Relaxed point defects in Cd5TeSe4 (P3m1)

Each is one defect in a periodic cell, named by the atoms that it adds and removes. Nearby atoms may have rearranged, and its site needn't be the most stable one. Unless it was free, the lattice is the bulk crystal's, which may come from another functional.

One interstitial Cd atom (Cd41Se32Te8), relaxed in r2SCAN+rVV10 with the lattice free:
81
Lattice="4.3806 7.5875 0 4.3806 -7.5875 0 0 0 -35.8952" pbc="T T T"
Cd 2.191 -3.795 -35.826
Cd 0.003 0 -35.8
Cd 4.379 0 -35.8
Cd 2.191 3.79 -35.8
Se 6.572 -1.265 -35.003
Se 4.344 -5.038 -34.938
Se 2.191 -1.308 -34.938
Se 4.419 2.55 -34.938
Cd 4.362 -5.048 -32.277
Cd 2.191 -1.288 -32.277
Cd 6.572 -1.265 -32.319
Cd 4.401 2.539 -32.277
Se 4.384 -0.003 -31.498
Se 2.191 3.796 -31.498
Se 4.379 7.585 -31.498
Se 2.191 -3.795 -31.423
Cd 2.191 -3.795 -28.77
Cd 6.572 -3.79 -28.836
Cd 4.386 -0.003 -28.836
Cd 8.758 -0.003 -28.836
Se 4.392 -5.065 -28.005
Se 2.191 -1.253 -28.005
Se 6.572 -1.265 -28.01
Se 4.371 2.522 -28.005
Cd 6.572 -1.265 -25.354
Cd 4.385 -5.061 -25.35
Cd 2.191 -1.261 -25.35
Cd 4.377 2.526 -25.35
Se 2.191 -3.795 -24.538
Se 4.383 -0.002 -24.531
Se 2.191 3.795 -24.531
Se 4.38 7.585 -24.531
Cd 2.191 -3.795 -21.883
Cd 0.001 -0.001 -21.879
Cd 4.381 -0.001 -21.879
Cd 2.191 3.793 -21.879
Se 4.382 -5.059 -21.057
Se 2.191 -1.265 -21.057
Se 6.572 -1.265 -21.057
Se 4.381 2.528 -21.057
Cd 4.386 -5.062 -18.408
Cd 2.191 -1.26 -18.408
Cd 6.572 -1.265 -18.409
Cd 4.377 2.526 -18.408
Se 2.191 -3.795 -17.599
Se 4.383 -0.002 -17.574
Se 2.191 3.795 -17.574
Se 4.379 7.585 -17.574
Cd 2.191 -3.795 -14.958
Cd 6.572 -3.783 -14.926
Cd 4.392 -0.007 -14.926
Cd 8.752 -0.007 -14.926
Se 4.376 -5.056 -14.117
Se 2.191 -1.271 -14.117
Se 6.572 -1.265 -14.061
Se 4.387 2.531 -14.117
Cd 4.362 -5.048 -11.493
Cd 2.191 -1.288 -11.493
Cd 4.401 2.54 -11.493
Cd 6.572 -1.265 -11.414
Te 0.026 0.014 -10.356
Te 4.356 0.014 -10.356
Te 2.191 3.764 -10.356
Te 2.191 -3.795 -10.296
Cd 2.191 -3.795 -7.474
Cd 0.072 0.04 -7.544
Cd 4.31 0.04 -7.544
Cd 2.191 3.71 -7.544
Se 6.572 -1.265 -6.987
Se 4.381 -5.059 -6.594
Se 2.191 -1.266 -6.594
Se 4.382 2.529 -6.594
Cd 6.572 -1.265 -4.427
Cd 4.385 -5.061 -3.939
Cd 2.191 -1.261 -3.939
Cd 4.378 2.526 -3.939
Te 6.572 -3.63 -2.892
Te 4.524 -0.083 -2.892
Te 8.619 -0.083 -2.892
Te 2.191 -3.795 -2.78
Cd 2.191 1.264 -1.466
